Relaxed structures: Pm-3m CsBr(110) on F-43m TaRuSb(110)

3 cells of CsBr(110) on 3 of TaRuSb(110), with [1-11] along [1-1-2]; the film is strained by +1.7% and +1.7% in the plane and −0.8% along its normal. The learned potential PET-MAD placed the film on the substrate, for up to three pairs of terminations. DFT then relaxed up to 6 Å on each side of the interface, with the rest of the substrate held and the rest of the film rigid, and the same atoms of each slab alone.

The interface (18 Br, 18 Cs, 33 Ru, 33 Sb and 33 Ta atoms), relaxed in r2SCAN+rVV10:
135
Lattice="4.342 6.1405 0 -8.684 6.1405 0 0 0 53.76" pbc="T T F"
Sb 0.003 2.966 6.78
Sb -4.339 9.106 6.78
Sb 0.003 9.106 6.78
Ru -6.508 4.646 7.092
Ru -2.166 4.646 7.092
Ru 2.176 4.646 7.092
Ta -8.682 6.138 7.092
Ta -4.34 6.138 7.092
Ta 0.002 6.138 7.092
Ru 0 1.496 9.133
Ta -2.169 3.086 9.063
Ta 2.173 3.086 9.063
Ru -4.342 7.636 9.133
Ru 0 7.636 9.133
Ta -2.169 9.227 9.063
Sb -6.513 6.159 9.187
Sb -2.171 6.159 9.187
Sb 2.171 6.159 9.187
Sb 0 3.068 11.275
Ru -6.513 4.607 11.309
Ru -2.171 4.607 11.309
Ru 2.171 4.607 11.309
Ta -4.34 6.13 11.321
Ta 0.002 6.13 11.321
Sb -4.342 9.208 11.275
Sb 0 9.208 11.275
Ta -4.34 12.27 11.321
Ru 0 1.535 13.46
Ta -2.171 3.07 13.46
Ta 2.171 3.07 13.46
Sb -6.513 6.141 13.46
Sb -2.171 6.141 13.46
Sb 2.171 6.141 13.46
Ru -4.342 7.676 13.46
Ru 0 7.676 13.46
Ta -2.171 9.211 13.46
Ta 0 0 15.631
Sb -4.342 3.07 15.631
Sb 0 3.07 15.631
Ru -6.513 4.605 15.631
Ru -2.171 4.605 15.631
Ru 2.171 4.605 15.631
Ta -4.342 6.141 15.631
Ta 0 6.141 15.631
Sb -4.342 9.211 15.631
Ru 0 1.535 17.802
Ta -2.171 3.07 17.802
Ta 2.171 3.07 17.802
Sb -6.513 6.141 17.802
Sb -2.171 6.141 17.802
Sb 2.171 6.141 17.802
Ru -4.342 7.676 17.802
Ru 0 7.676 17.802
Ta -2.171 9.211 17.802
Ta 0 0 19.973
Sb -4.342 3.07 19.973
Sb 0 3.07 19.973
Ru -6.513 4.605 19.973
Ru -2.171 4.605 19.973
Ru 2.171 4.605 19.973
Ta -4.342 6.141 19.973
Ta 0 6.141 19.973
Sb -4.342 9.211 19.973
Ru 0 1.535 22.144
Ta -2.171 3.07 22.144
Ta 2.171 3.07 22.144
Sb -6.513 6.141 22.144
Sb -2.171 6.141 22.144
Sb 2.171 6.141 22.144
Ru -4.342 7.676 22.144
Ru 0 7.676 22.144
Ta -2.171 9.211 22.144
Sb -4.344 3.079 24.313
Sb 0.002 3.069 24.32
Ru -6.513 4.617 24.319
Ru -2.169 4.605 24.306
Ru 2.174 4.607 24.306
Ta -8.678 6.143 24.311
Ta -4.351 6.148 24.313
Ta -0.002 6.131 24.288
Sb -4.34 9.213 24.326
Sb -2.212 6.169 26.431
Sb 2.201 6.169 26.427
Ru 0.004 7.63 26.448
Ru 0.005 1.526 26.49
Ta -2.17 3.111 26.532
Ta 2.159 3.12 26.544
Sb -6.504 6.188 26.469
Ru -4.341 7.667 26.487
Ta -2.161 9.251 26.538
Ta -0.012 6.083 28.42
Ru -6.489 4.635 28.544
Ru -2.205 4.632 28.529
Ru 2.173 4.67 28.555
Ta -4.337 6.105 28.642
Ta -4.352 12.244 28.576
Sb -0.022 2.937 28.803
Sb 0.01 8.998 28.793
Sb -4.337 9.095 28.76
Br 3.387 5.628 31.13
Br -3.862 6.322 31.352
Cs -6.975 8.111 31.806
Cs -1.812 9.746 31.909
Cs -0.25 5.755 31.967
Br -2.445 2.83 32.292
Br -6.706 5.853 34.833
Br 0.729 3.849 34.9
Cs -3.169 4.796 34.94
Cs 2.788 6.937 34.854
Br -1.071 7.821 34.943
Cs -4.512 8.915 35.029
Br -2.354 2.78 37.896
Cs -0.183 5.85 37.896
Br -3.802 6.874 37.896
Cs -7.42 7.897 37.896
Cs -1.631 9.944 37.896
Br -5.249 10.967 37.896
Br 0.54 3.803 40.892
Cs -3.078 4.827 40.892
Br -6.696 5.85 40.892
Cs 2.711 6.874 40.892
Br -0.907 7.897 40.892
Cs -4.525 8.92 40.892
Br -2.361 2.777 43.903
Cs -0.171 5.858 43.898
Br -3.808 6.871 43.903
Cs -7.408 7.905 43.898
Cs -1.618 9.952 43.898
Br -5.255 10.965 43.903
Br 0.539 3.801 46.894
Cs -3.078 4.828 46.881
Br -6.698 5.847 46.894
Cs 2.712 6.875 46.881
Br -0.909 7.894 46.894
Cs -4.525 8.922 46.881

The strained slab of Pm-3m CsBr(110) alone (18 Br and 18 Cs atoms), relaxed in r2SCAN+rVV10:
36
Lattice="4.342 6.1405 0 -8.684 6.1405 0 0 0 28.8" pbc="T T F"
Br -2.36 2.798 6.893
Br 3.426 4.844 6.892
Cs -0.185 5.865 6.906
Br -3.805 6.889 6.89
Cs -7.425 7.912 6.912
Cs -1.637 9.962 6.912
Br 0.544 3.816 9.879
Cs -3.077 4.835 9.889
Br -6.698 5.867 9.882
Cs 2.708 6.887 9.893
Br -0.92 7.906 9.879
Cs -4.524 8.932 9.895
Br -2.354 2.792 12.912
Cs -0.183 5.863 12.912
Br -3.801 6.886 12.912
Cs -7.419 7.91 12.912
Cs -1.63 9.956 12.912
Br -5.248 10.98 12.912
Br 0.541 3.816 15.908
Cs -3.077 4.839 15.908
Br -6.696 5.863 15.908
Cs 2.712 6.886 15.908
Br -0.906 7.91 15.908
Cs -4.525 8.933 15.908
Br -2.36 2.79 18.919
Cs -0.17 5.87 18.914
Br -3.808 6.883 18.919
Cs -7.407 7.917 18.914
Cs -1.618 9.964 18.914
Br -5.255 10.977 18.919
Br 0.54 3.813 21.91
Cs -3.077 4.841 21.896
Br -6.697 5.86 21.91
Cs 2.712 6.888 21.896
Br -0.908 7.907 21.91
Cs -4.524 8.935 21.896
